Relaxed structures from a DFT study of Ti on Si's site at the C core of the basal 30° Shockley partial in SiC (P63mc)

They can include metastable forms and reference structures, such as a clean host or a free molecule. Learned potentials proposed many of the starting structures, and made any amorphous part.

The defect in the dipole's cell (C448Si447Ti), relaxed in r2SCAN:
896
Lattice="19.1785 -20.1684 -0.681 18.2296 20.1684 0.7312 0 0 12.3107" pbc="T T T"
Si 11.873 0.268 0.046
Si 20.817 -2.199 0.133
C 15.397 -0.33 0.087
C 17.27 -17.958 0.193
Si 20.835 -17.332 0.2
C 20.896 -5.353 0.243
Si 19.105 -4.729 0.229
C 19.052 -2.834 0.158
C 24.431 -2.799 0.185
Si 15.492 -2.219 0.193
Si 26.208 -2.137 0.197
C 15.553 -15.435 0.286
C 20.888 -15.441 0.252
Si 19.114 -14.809 0.262
C 19.141 -12.913 0.292
C 24.502 -12.919 0.318
Si 15.585 -12.288 0.325
Si 20.925 -12.287 0.294
C 15.593 -10.404 0.325
C 20.932 -10.396 0.305
Si 17.369 -9.772 0.303
Si 22.714 -9.76 0.326
C 17.362 -7.879 0.285
C 22.706 -7.859 0.319
Si 15.582 -7.261 0.299
Si 20.918 -7.243 0.285
C 15.562 -5.375 0.271
Si 13.782 -4.755 0.31
Si 24.473 -4.695 0.279
C 13.742 -2.862 0.274
Si 10.247 -2.315 0.333
C 13.806 -12.904 0.364
C 10.257 -10.392 0.426
C 26.289 -10.399 0.387
Si 12.037 -9.775 0.375
C 12.033 -7.893 0.355
Si 10.253 -7.286 0.416
Si 26.285 -7.209 0.393
C 10.248 -5.414 0.419
C 26.28 -5.298 0.359
Si 28.072 -9.765 0.453
C 28.067 -7.853 0.478
Si 8.478 -4.787 0.493
Si 29.894 -4.698 0.544
C 8.483 -2.908 0.531
C 31.672 -5.35 0.597
C 29.939 -2.801 0.604
Si 8.665 0.26 0.6
C 3.211 -2.855 0.665
Si 4.987 -2.237 0.663
Si 31.752 -2.192 0.69
C 31.879 -0.297 0.837
Si 3.31 0.308 0.792
Si 35.419 0.32 0.837
C 5.026 -0.374 0.855
Si 30.141 0.344 0.911
C 3.427 2.202 0.88
C 8.853 2.125 0.996
C 30.202 2.242 1.026
Si 7.063 2.823 0.96
Si 33.739 2.845 0.962
C 7.102 4.714 1.017
Si 5.308 5.347 0.972
Si 7.114 7.866 1.045
Si 28.48 2.971 1.142
Si 10.7 5.301 1.126
Si 32.018 5.374 1.07
C 10.691 7.215 1.127
C 28.491 4.827 1.163
Si 26.71 5.42 1.24
C 26.709 7.297 1.231
Si 12.474 7.855 1.208
Si 28.488 7.904 1.172
C 12.465 9.755 1.217
Si 24.926 10.397 1.226
C 24.928 12.278 1.221
Si 12.472 12.924 1.249
C 24.998 2.252 1.315
C 12.499 4.686 1.26
C 23.183 4.752 1.322
Si 16.078 5.349 1.328
Si 21.405 5.371 1.342
C 16.053 7.246 1.284
C 21.384 7.263 1.309
Si 17.828 7.875 1.304
Si 23.154 7.895 1.284
C 17.818 9.764 1.292
C 23.15 9.774 1.264
Si 14.249 10.39 1.262
Si 19.596 10.396 1.292
C 14.253 12.291 1.282
C 19.602 12.289 1.299
Si 17.826 12.913 1.307
Si 23.157 12.905 1.267
C 17.851 14.802 1.338
C 23.172 14.788 1.298
Si 16.079 15.437 1.338
Si 21.405 15.423 1.335
Si 25.073 0.352 1.437
C 14.343 2.19 1.423
C 19.707 2.215 1.428
Si 12.527 2.788 1.355
Si 17.919 2.837 1.427
Si 23.224 2.864 1.372
C 17.866 4.725 1.359
C 16.13 17.333 1.4
Si 17.92 17.962 1.416
C 23.342 -0.297 1.526
Si 19.807 0.32 1.535
C 17.999 19.858 1.495
C 18.06 -0.322 1.575
Si 14.454 0.299 1.6
C 19.929 -17.958 1.723
Si 18.165 -17.328 1.741
C 16.394 -2.846 1.731
C 21.729 -2.822 1.695
Si 18.15 -2.21 1.686
Si 23.5 -2.181 1.689
C 12.665 -0.35 1.694
C 18.215 -15.439 1.795
Si 16.446 -14.805 1.825
Si 21.794 -14.814 1.8
C 21.82 -12.914 1.831
Si 18.252 -12.29 1.836
C 18.26 -10.401 1.841
Si 20.039 -9.767 1.84
C 14.694 -7.881 1.847
C 20.03 -7.871 1.826
Si 18.248 -7.252 1.817
C 18.225 -5.364 1.78
C 23.581 -5.333 1.82
Si 16.441 -4.739 1.792
Si 21.781 -4.717 1.776
C 27.206 -2.72 1.816
Si 12.828 -2.233 1.805
C 16.471 -12.913 1.855
Si 12.924 -12.275 1.914
Si 23.607 -12.29 1.854
C 12.928 -10.398 1.906
C 23.61 -10.393 1.871
Si 14.703 -9.771 1.867
Si 25.394 -9.757 1.916
C 25.387 -7.845 1.922
Si 12.913 -7.266 1.882
Si 23.597 -7.229 1.862
C 12.894 -5.379 1.865
Si 11.113 -4.758 1.941
Si 27.19 -4.653 1.904
C 11.066 -2.831 1.947
Si 9.365 -9.776 1.974
C 9.363 -7.901 1.96
Si 7.59 -7.28 2.02
Si 28.966 -7.222 2.035
C 7.598 -5.405 2.042
C 28.975 -5.316 2.052
Si 5.839 -4.758 2.104
Si 7.663 -2.261 2.114
Si 29.051 -2.159 2.144
Si 32.58 -4.722 2.16
C 5.879 -2.869 2.164
C 32.63 -2.825 2.228
Si 2.341 -2.211 2.215
C 7.826 -0.367 2.196
Si 34.429 -2.202 2.266
C 2.4 -0.314 2.303
Si 0.655 0.319 2.321
Si 6.026 0.291 2.297
Si 27.635 0.55 2.347
C 34.518 -0.306 2.365
Si 32.761 0.329 2.402
Si 4.347 2.822 2.437
C 29.273 -0.293 2.455
C 6.131 2.182 2.455
C 32.845 2.219 2.496
C 4.396 4.716 2.492
Si 9.786 2.733 2.625
Si 31.092 2.861 2.567
C 9.795 4.652 2.631
C 31.126 4.75 2.615
Si 8.007 5.326 2.572
C 8.012 7.234 2.593
C 27.62 2.369 2.705
Si 29.371 5.418 2.694
C 29.377 7.295 2.703
Si 9.795 7.856 2.657
C 9.789 9.76 2.682
Si 11.571 10.395 2.747
Si 25.852 2.917 2.825
C 25.828 4.79 2.798
Si 13.397 5.33 2.801
Si 24.055 5.396 2.844
C 13.376 7.232 2.762
C 24.044 7.28 2.82
Si 15.155 7.866 2.811
Si 20.494 7.882 2.846
Si 25.818 7.902 2.776
C 15.144 9.759 2.807
C 20.486 9.768 2.829
C 25.816 9.776 2.757
Si 16.925 10.393 2.829
Si 22.262 10.4 2.808
C 11.57 12.302 2.773
C 16.931 12.29 2.842
C 22.266 12.287 2.809
Si 15.152 12.915 2.83
Si 20.494 12.911 2.838
C 11.61 2.138 2.898
C 22.357 2.229 2.93
C 15.193 4.714 2.868
C 20.528 4.735 2.893
Si 18.746 5.36 2.89
C 18.721 7.254 2.85
C 15.177 14.807 2.862
C 20.514 14.797 2.869
Si 18.746 15.433 2.887
C 18.79 17.327 2.945
C 26.054 -0.247 2.99
Si 22.446 0.335 3.046
C 17.039 2.206 2.976
Si 15.241 2.824 2.95
Si 20.577 2.847 2.952
C 15.405 -0.334 3.131
C 20.7 -0.312 3.093
Si 17.151 0.31 3.088
C 19.05 -2.834 3.239
Si 20.814 -2.199 3.213
C 17.268 -17.957 3.271
Si 20.836 -17.333 3.274
C 20.889 -15.442 3.329
Si 19.114 -14.809 3.339
C 15.563 -5.376 3.345
C 20.895 -5.353 3.322
Si 19.104 -4.729 3.308
C 13.743 -2.867 3.33
C 24.448 -2.786 3.262
Si 15.492 -2.222 3.257
Si 26.236 -2.117 3.281
Si 11.794 0.256 3.294
C 15.553 -15.434 3.363
C 13.807 -12.904 3.442
C 19.142 -12.913 3.37
C 24.501 -12.92 3.395
Si 15.586 -12.288 3.401
Si 20.926 -12.289 3.371
C 15.593 -10.404 3.4
C 20.932 -10.398 3.382
Si 17.369 -9.772 3.38
Si 22.714 -9.762 3.404
C 12.034 -7.893 3.432
C 17.362 -7.879 3.361
C 22.705 -7.861 3.397
Si 15.583 -7.261 3.376
Si 20.918 -7.244 3.363
C 26.282 -5.298 3.435
Si 13.783 -4.758 3.382
Si 24.479 -4.689 3.356
C 10.257 -10.39 3.504
C 26.288 -10.399 3.465
Si 12.037 -9.775 3.451
Si 28.071 -9.765 3.53
Si 10.253 -7.288 3.484
Si 26.285 -7.209 3.47
C 10.248 -5.417 3.489
C 28.067 -7.853 3.555
Si 8.476 -4.792 3.581
Si 29.893 -4.699 3.627
C 8.475 -2.918 3.641
Si 10.229 -2.316 3.594
C 31.671 -5.35 3.675
C 3.219 -2.845 3.734
C 29.934 -2.803 3.694
Si 5 -2.221 3.716
Si 31.746 -2.187 3.774
C 5.082 -0.325 3.803
Si 3.326 0.311 3.837
Si 8.598 0.264 3.841
C 31.858 -0.293 3.933
Si 35.417 0.321 3.917
Si 30.101 0.352 4.005
C 3.428 2.202 3.953
Si 7.04 2.809 4.032
Si 33.739 2.846 4.04
Si 5.302 5.346 4.048
C 8.816 2.141 4.089
C 30.205 2.24 4.11
C 7.086 4.701 4.083
Si 32.019 5.375 4.147
Si 7.112 7.866 4.123
C 10.221 -0.507 4.158
Si 28.474 2.928 4.229
C 28.487 4.803 4.245
Si 10.703 5.301 4.201
C 10.693 7.215 4.204
Si 28.488 7.906 4.25
C 12.506 4.69 4.332
Si 26.713 5.414 4.318
C 26.71 7.294 4.309
Si 12.475 7.854 4.285
C 12.465 9.755 4.295
C 23.15 9.774 4.341
Si 14.249 10.39 4.34
Si 24.927 10.397 4.303
C 24.929 12.279 4.297
Si 12.472 12.924 4.326
Si 23.157 12.905 4.343
C 24.998 2.261 4.39
Si 12.54 2.798 4.427
Si 23.224 2.865 4.447
C 17.865 4.724 4.437
C 23.182 4.753 4.399
Si 16.077 5.348 4.406
Si 21.405 5.372 4.419
C 16.052 7.245 4.362
C 21.384 7.263 4.386
Si 17.828 7.875 4.382
Si 23.154 7.895 4.361
C 17.818 9.763 4.37
Si 19.596 10.396 4.369
C 14.253 12.291 4.36
C 19.602 12.289 4.376
Si 17.826 12.913 4.385
C 17.85 14.802 4.416
C 23.172 14.787 4.371
Si 16.079 15.437 4.416
Si 21.409 15.429 4.409
Si 25.112 0.37 4.497
C 14.36 2.192 4.495
C 19.705 2.215 4.507
Si 17.917 2.835 4.505
C 16.129 17.332 4.477
Si 17.918 17.962 4.494
C 23.363 -0.289 4.587
Si 19.798 0.319 4.614
C 17.994 19.858 4.577
C 12.85 -0.366 4.75
C 18.042 -0.32 4.655
Si 14.539 0.298 4.662
C 19.933 -17.961 4.8
Si 18.167 -17.33 4.819
C 16.383 -2.843 4.81
C 21.734 -2.82 4.77
Si 18.143 -2.209 4.764
Si 23.505 -2.174 4.762
C 18.216 -15.44 4.873
Si 16.447 -14.806 4.903
Si 21.791 -14.811 4.879
C 16.471 -12.912 4.933
C 21.818 -12.913 4.909
Si 18.252 -12.29 4.913
Si 23.607 -12.292 4.932
C 18.259 -10.402 4.918
C 23.61 -10.395 4.949
Si 14.708 -9.777 4.945
Si 20.038 -9.768 4.918
C 14.706 -7.894 4.924
C 20.029 -7.871 4.903
Si 18.246 -7.253 4.895
Si 23.597 -7.229 4.938
C 12.928 -5.419 4.943
C 18.222 -5.364 4.858
C 23.582 -5.333 4.894
Si 16.436 -4.738 4.87
Si 21.784 -4.716 4.852
C 27.197 -2.73 4.898
Si 12.874 -2.261 4.879
Si 12.925 -12.275 4.991
C 12.929 -10.397 4.983
Si 25.394 -9.756 4.994
C 9.365 -7.892 5.038
C 25.388 -7.844 4.999
Si 12.93 -7.287 4.96
Si 11.154 -4.838 5.015
Si 27.188 -4.657 4.983
C 11.168 -3.009 5.017
Si 9.366 -9.772 5.052
Si 7.588 -7.281 5.098
Si 28.965 -7.224 5.113
C 7.59 -5.408 5.121
C 28.973 -5.32 5.13
Si 5.828 -4.76 5.178
Si 32.581 -4.724 5.237
C 5.844 -2.875 5.236
Si 7.602 -2.253 5.194
Si 29.021 -2.147 5.223
C 32.634 -2.828 5.303
Si 2.352 -2.211 5.29
Si 34.43 -2.202 5.342
C 7.617 -0.358 5.291
C 2.432 -0.315 5.368
C 34.522 -0.307 5.441
Si 0.67 0.316 5.393
Si 5.931 0.305 5.362
C 29.161 -0.262 5.516
Si 32.77 0.331 5.471
C 6.105 2.191 5.532
Si 4.336 2.831 5.515
C 32.848 2.221 5.574
Si 31.096 2.864 5.641
C 4.39 4.721 5.57
Si 8.005 5.313 5.642
Si 9.803 2.743 5.69
C 9.8 4.656 5.706
C 31.127 4.752 5.692
C 8.01 7.225 5.667
Si 9.795 7.852 5.734
C 27.591 2.372 5.778
Si 29.372 5.42 5.763
C 13.375 7.23 5.841
C 29.378 7.296 5.777
C 9.788 9.758 5.759
C 25.817 9.777 5.834
Si 11.57 10.394 5.824
C 10.247 -0.516 5.896
Si 25.837 2.928 5.899
C 15.191 4.713 5.949
C 25.822 4.797 5.877
Si 13.396 5.327 5.882
Si 24.051 5.399 5.922
C 18.722 7.254 5.928
C 24.042 7.283 5.898
Si 15.155 7.865 5.889
Si 20.494 7.882 5.923
Si 25.818 7.903 5.853
C 15.144 9.758 5.885
C 20.486 9.768 5.906
Si 16.925 10.393 5.906
Si 22.262 10.399 5.885
C 11.569 12.301 5.851
C 16.931 12.289 5.919
C 22.267 12.287 5.886
Si 15.152 12.914 5.908
Si 20.495 12.912 5.914
C 15.177 14.806 5.939
C 20.516 14.8 5.944
C 25.947 -0.285 6.046
C 11.641 2.155 5.957
C 22.36 2.229 6.007
Si 15.238 2.823 6.031
Si 20.579 2.846 6.03
C 20.529 4.735 5.97
Si 18.747 5.36 5.967
Si 18.748 15.434 5.964
C 18.795 17.329 6.021
Si 22.457 0.335 6.114
Si 27.589 0.554 6.142
C 17.037 2.206 6.057
C 15.397 -0.33 6.242
C 20.708 -0.311 6.166
Si 11.871 0.266 6.201
Si 17.147 0.311 6.186
C 17.269 -17.957 6.349
C 19.052 -2.834 6.314
C 24.431 -2.799 6.341
Si 15.492 -2.219 6.348
Si 20.817 -2.199 6.289
Si 20.836 -17.334 6.354
C 15.553 -15.434 6.442
C 20.889 -15.443 6.407
Si 19.115 -14.81 6.417
C 19.142 -12.914 6.447
Si 20.926 -12.29 6.449
C 17.362 -7.879 6.44
Si 20.918 -7.243 6.44
C 15.562 -5.376 6.426
C 20.896 -5.353 6.398
Si 19.105 -4.729 6.385
Si 24.473 -4.695 6.434
C 13.742 -2.863 6.43
Si 26.208 -2.137 6.352
C 13.806 -12.904 6.52
C 24.503 -12.925 6.473
Si 15.585 -12.288 6.481
C 15.593 -10.404 6.481
C 20.932 -10.398 6.46
C 26.288 -10.4 6.542
Si 12.037 -9.775 6.53
Si 17.369 -9.772 6.458
Si 22.714 -9.761 6.481
C 12.034 -7.893 6.511
C 22.706 -7.86 6.474
Si 15.582 -7.261 6.454
Si 26.284 -7.209 6.549
C 26.28 -5.298 6.515
Si 13.782 -4.756 6.465
Si 10.251 -2.319 6.489
C 10.258 -10.392 6.581
Si 28.071 -9.765 6.608
C 28.066 -7.853 6.634
Si 10.253 -7.287 6.571
C 10.25 -5.415 6.574
Si 8.479 -4.788 6.646
Si 29.894 -4.698 6.699
C 8.488 -2.91 6.684
Si 8.671 0.247 6.74
C 31.672 -5.35 6.752
C 3.218 -2.849 6.817
C 29.938 -2.801 6.759
Si 4.998 -2.227 6.795
Si 31.752 -2.191 6.845
C 5.072 -0.331 6.877
Si 3.323 0.308 6.928
C 31.878 -0.297 6.993
Si 35.415 0.321 6.992
C 3.427 2.2 7.034
Si 30.141 0.344 7.066
C 8.852 2.114 7.147
Si 7.054 2.787 7.101
Si 33.739 2.845 7.118
Si 5.305 5.338 7.124
C 30.202 2.243 7.181
C 7.093 4.686 7.157
Si 32.018 5.374 7.225
Si 7.113 7.865 7.199
Si 28.48 2.971 7.298
C 28.491 4.827 7.319
Si 10.702 5.3 7.28
C 10.692 7.214 7.282
Si 28.488 7.903 7.327
C 12.5 4.685 7.415
Si 26.71 5.42 7.396
C 16.053 7.245 7.44
C 26.709 7.296 7.386
Si 12.474 7.854 7.363
Si 23.154 7.894 7.439
C 12.465 9.755 7.372
C 17.818 9.764 7.447
C 23.149 9.774 7.42
Si 14.249 10.39 7.417
Si 19.596 10.396 7.446
Si 24.927 10.396 7.381
C 14.253 12.291 7.437
C 24.928 12.277 7.376
Si 12.472 12.924 7.404
Si 23.157 12.903 7.421
C 23.172 14.783 7.449
C 24.998 2.252 7.471
Si 12.528 2.787 7.51
Si 23.224 2.864 7.527
C 17.867 4.725 7.514
C 23.183 4.752 7.477
Si 16.079 5.349 7.484
Si 21.405 5.371 7.498
C 21.384 7.263 7.464
Si 17.829 7.875 7.46
C 19.602 12.289 7.452
Si 17.826 12.913 7.462
C 17.85 14.802 7.492
Si 16.079 15.437 7.493
Si 21.408 15.426 7.489
Si 25.073 0.352 7.592
C 14.344 2.19 7.578
C 19.707 2.215 7.583
Si 17.919 2.836 7.582
C 16.128 17.332 7.554
Si 17.917 17.962 7.57
C 17.994 19.858 7.648
C 18.06 -0.322 7.73
C 23.342 -0.297 7.682
Si 19.807 0.32 7.69
Si 18.15 -2.21 7.841
Si 23.5 -2.181 7.845
C 12.666 -0.351 7.848
Si 14.455 0.299 7.755
C 19.932 -17.96 7.879
Si 18.167 -17.329 7.897
C 18.225 -5.365 7.936
Si 16.441 -4.739 7.947
Si 21.781 -4.717 7.931
C 16.394 -2.846 7.887
C 21.729 -2.822 7.85
C 18.216 -15.44 7.95
Si 16.447 -14.806 7.98
Si 21.795 -14.816 7.956
C 16.472 -12.913 8.011
C 21.82 -12.916 7.986
Si 18.253 -12.29 7.991
Si 23.607 -12.292 8.008
C 18.26 -10.402 7.996
C 23.61 -10.394 8.026
Si 14.703 -9.772 8.022
Si 20.039 -9.767 7.995
C 14.695 -7.881 8.002
C 20.03 -7.871 7.981
Si 12.913 -7.267 8.038
Si 18.248 -7.253 7.972
Si 23.597 -7.229 8.017
C 12.894 -5.38 8.021
C 23.581 -5.333 7.975
C 27.206 -2.72 7.972
Si 12.829 -2.234 7.961
Si 12.924 -12.275 8.069
C 12.928 -10.398 8.061
Si 9.365 -9.777 8.129
Si 25.394 -9.757 8.071
C 9.363 -7.901 8.115
C 25.387 -7.846 8.077
Si 11.114 -4.759 8.096
Si 27.19 -4.653 8.06
C 11.067 -2.832 8.103
Si 7.59 -7.282 8.174
Si 28.965 -7.222 8.19
C 7.599 -5.408 8.196
C 28.975 -5.317 8.207
Si 5.839 -4.763 8.25
Si 32.58 -4.722 8.315
C 5.88 -2.878 8.3
Si 7.664 -2.266 8.264
Si 29.051 -2.159 8.3
C 7.827 -0.373 8.338
C 32.63 -2.825 8.383
Si 2.34 -2.215 8.365
Si 34.429 -2.202 8.421
C 2.399 -0.319 8.436
Si 6.022 0.274 8.4
C 34.518 -0.306 8.521
Si 0.655 0.318 8.467
Si 27.635 0.55 8.503
C 29.273 -0.293 8.611
Si 32.761 0.329 8.558
C 6.13 2.167 8.611
Si 4.35 2.816 8.59
C 4.398 4.711 8.648
C 32.845 2.219 8.652
Si 31.092 2.861 8.722
Si 8.006 5.32 8.715
C 8.011 7.23 8.741
Si 9.787 2.731 8.776
C 9.795 4.65 8.783
C 31.126 4.75 8.77
Si 29.371 5.418 8.85
Si 9.795 7.854 8.81
C 9.788 9.759 8.837
C 27.62 2.369 8.861
C 13.376 7.232 8.917
C 29.377 7.295 8.858
Si 25.818 7.902 8.932
C 25.816 9.775 8.913
Si 11.57 10.394 8.902
C 11.569 12.302 8.928
Si 25.852 2.917 8.98
C 15.193 4.714 9.023
C 20.528 4.735 9.049
C 25.828 4.79 8.953
Si 13.397 5.33 8.956
Si 18.746 5.36 9.045
Si 24.055 5.396 9
C 18.721 7.254 9.005
C 24.044 7.28 8.975
Si 15.155 7.866 8.967
Si 20.494 7.882 9.001
C 15.144 9.759 8.962
C 20.486 9.768 8.984
Si 16.925 10.393 8.984
Si 22.262 10.399 8.963
C 16.931 12.29 8.997
C 22.266 12.286 8.964
Si 15.152 12.915 8.986
Si 20.493 12.909 8.991
C 15.177 14.807 9.017
C 20.512 14.794 9.02
Si 18.746 15.432 9.04
C 26.054 -0.247 9.146
C 11.612 2.138 9.052
C 17.039 2.206 9.131
C 22.357 2.229 9.085
Si 15.242 2.824 9.106
Si 20.577 2.847 9.108
C 18.789 17.326 9.097
C 20.7 -0.312 9.248
Si 17.151 0.31 9.244
Si 22.446 0.335 9.202
C 15.405 -0.334 9.286
C 17.27 -17.958 9.426
Si 20.842 -17.338 9.432
C 19.05 -2.834 9.394
C 24.448 -2.787 9.417
Si 15.492 -2.222 9.413
Si 20.814 -2.199 9.369
Si 26.236 -2.117 9.436
Si 11.798 0.257 9.447
C 15.554 -15.434 9.519
C 20.891 -15.445 9.485
Si 19.115 -14.811 9.494
C 19.142 -12.915 9.525
C 24.501 -12.919 9.55
Si 20.926 -12.288 9.526
C 20.932 -10.397 9.536
Si 17.369 -9.772 9.535
C 17.362 -7.879 9.516
Si 15.583 -7.261 9.531
Si 20.918 -7.244 9.518
C 15.563 -5.376 9.501
C 20.895 -5.353 9.477
Si 13.783 -4.758 9.538
Si 19.104 -4.729 9.464
Si 24.479 -4.689 9.511
C 13.743 -2.867 9.487
C 13.807 -12.904 9.597
Si 15.586 -12.288 9.557
C 15.593 -10.404 9.555
C 26.288 -10.399 9.619
Si 12.037 -9.775 9.607
Si 22.714 -9.762 9.558
C 12.033 -7.893 9.588
C 22.705 -7.861 9.552
Si 10.253 -7.288 9.639
Si 26.285 -7.209 9.625
C 10.248 -5.417 9.645
C 26.282 -5.298 9.591
C 10.257 -10.39 9.66
Si 28.071 -9.765 9.685
C 28.067 -7.853 9.71
Si 8.475 -4.795 9.735
Si 10.229 -2.316 9.749
C 31.672 -5.35 9.83
Si 29.893 -4.699 9.782
C 8.473 -2.921 9.794
C 29.935 -2.803 9.849
Si 4.982 -2.254 9.838
C 5.024 -0.403 9.809
C 3.205 -2.864 9.885
Si 31.747 -2.187 9.93
Si 3.316 0.296 9.971
Si 8.601 0.267 9.977
C 31.859 -0.293 10.089
Si 35.421 0.32 10.071
C 3.441 2.192 10.112
Si 30.101 0.352 10.161
C 8.82 2.142 10.242
Si 7.05 2.822 10.188
Si 33.74 2.846 10.195
C 7.091 4.714 10.229
Si 5.303 5.348 10.202
C 10.226 -0.504 10.307
C 30.205 2.24 10.265
Si 32.019 5.374 10.302
Si 7.113 7.865 10.276
Si 28.474 2.927 10.384
C 28.487 4.803 10.4
Si 10.702 5.3 10.354
C 10.692 7.215 10.358
Si 12.474 7.854 10.44
Si 28.488 7.906 10.405
C 24.998 2.261 10.545
C 12.505 4.69 10.487
Si 26.713 5.414 10.474
C 16.052 7.245 10.518
C 21.384 7.263 10.542
C 26.71 7.294 10.464
Si 17.828 7.874 10.537
Si 23.154 7.895 10.516
C 12.465 9.755 10.45
C 17.818 9.763 10.525
C 23.15 9.774 10.497
Si 14.249 10.39 10.495
Si 19.596 10.396 10.524
Si 24.927 10.397 10.458
C 14.253 12.291 10.515
C 19.602 12.288 10.531
C 24.929 12.279 10.453
Si 12.472 12.924 10.482
Si 17.827 12.912 10.54
Si 23.157 12.904 10.498
C 23.171 14.787 10.523
Si 12.541 2.798 10.581
Si 23.224 2.865 10.602
C 17.865 4.724 10.592
C 23.182 4.753 10.554
Si 16.077 5.348 10.562
Si 21.405 5.372 10.575
C 17.851 14.802 10.571
Si 16.08 15.437 10.571
Si 21.402 15.419 10.563
C 16.13 17.332 10.632
Si 17.92 17.961 10.649
C 23.363 -0.289 10.742
Si 25.112 0.37 10.653
C 14.36 2.192 10.65
C 19.704 2.215 10.662
Si 17.916 2.835 10.661
C 18 19.857 10.729
C 18.042 -0.32 10.811
Si 14.54 0.298 10.818
Si 19.797 0.319 10.77
C 21.734 -2.82 10.925
Si 18.143 -2.209 10.919
Si 23.505 -2.174 10.917
C 12.85 -0.366 10.905
C 19.936 -17.963 10.956
Si 18.169 -17.331 10.974
C 18.217 -15.441 11.028
Si 21.788 -14.805 11.035
Si 18.246 -7.252 11.05
C 18.222 -5.364 11.014
C 23.582 -5.334 11.05
Si 16.436 -4.737 11.026
Si 21.784 -4.716 11.007
C 16.383 -2.842 10.966
Si 12.874 -2.26 11.035
Si 16.447 -14.806 11.058
C 16.471 -12.912 11.088
C 21.816 -12.909 11.064
Si 12.925 -12.275 11.146
Si 18.252 -12.29 11.069
Si 23.606 -12.29 11.087
C 12.929 -10.397 11.139
C 18.26 -10.402 11.074
C 23.61 -10.393 11.104
Si 14.708 -9.777 11.1
Si 20.038 -9.767 11.073
Si 25.394 -9.757 11.149
C 14.705 -7.893 11.079
C 20.029 -7.871 11.059
Si 12.93 -7.286 11.115
Si 23.598 -7.229 11.094
C 12.927 -5.418 11.098
Si 27.188 -4.657 11.138
C 27.197 -2.73 11.053
Si 9.366 -9.772 11.207
C 9.364 -7.891 11.194
C 25.388 -7.845 11.154
Si 11.153 -4.837 11.171
C 11.166 -3.007 11.173
Si 7.587 -7.28 11.254
Si 28.965 -7.224 11.268
C 7.587 -5.406 11.277
C 28.973 -5.32 11.286
Si 5.823 -4.76 11.334
Si 7.597 -2.264 11.345
Si 32.582 -4.723 11.392
C 5.83 -2.866 11.389
Si 2.352 -2.218 11.445
Si 29.022 -2.147 11.379
C 7.662 -0.387 11.436
C 32.635 -2.828 11.459
Si 34.432 -2.202 11.498
C 2.439 -0.321 11.524
Si 0.673 0.314 11.549
Ti 5.866 0.31 11.495
C 34.525 -0.307 11.596
Si 32.773 0.331 11.627
C 29.161 -0.262 11.671
C 32.849 2.22 11.729
C 6.136 2.309 11.719
Si 4.341 2.848 11.68
C 4.385 4.736 11.726
Si 9.805 2.744 11.846
Si 31.096 2.863 11.796
C 31.127 4.752 11.847
Si 8.006 5.321 11.799
C 8.01 7.23 11.821
C 27.591 2.373 11.934
C 9.799 4.657 11.861
Si 29.372 5.42 11.919
C 29.378 7.296 11.933
Si 9.795 7.853 11.888
C 9.788 9.759 11.914
C 25.822 4.797 12.032
Si 13.395 5.327 12.037
C 13.375 7.23 11.996
Si 15.154 7.865 12.045
Si 25.818 7.903 12.008
C 15.144 9.758 12.04
C 25.816 9.778 11.99
Si 11.57 10.394 11.98
Si 22.262 10.4 12.041
C 11.569 12.302 12.006
C 22.268 12.288 12.042
C 10.247 -0.51 12.052
C 11.642 2.157 12.112
Si 25.837 2.928 12.055
C 15.191 4.713 12.104
C 20.529 4.735 12.126
Si 18.747 5.36 12.123
Si 24.051 5.399 12.077
C 18.722 7.254 12.083
C 24.042 7.283 12.053
Si 20.494 7.883 12.079
C 20.486 9.768 12.062
Si 16.925 10.392 12.062
C 16.931 12.289 12.075
Si 15.152 12.914 12.063
Si 20.494 12.91 12.071
C 15.178 14.806 12.095
C 20.515 14.794 12.101
Si 18.748 15.433 12.119
C 25.947 -0.285 12.202
C 17.037 2.206 12.213
C 22.36 2.229 12.162
Si 15.237 2.823 12.186
Si 20.579 2.846 12.185
C 18.795 17.328 12.177
C 20.708 -0.312 12.321
Si 17.147 0.311 12.342
Si 22.457 0.335 12.269
Si 27.589 0.554 12.297
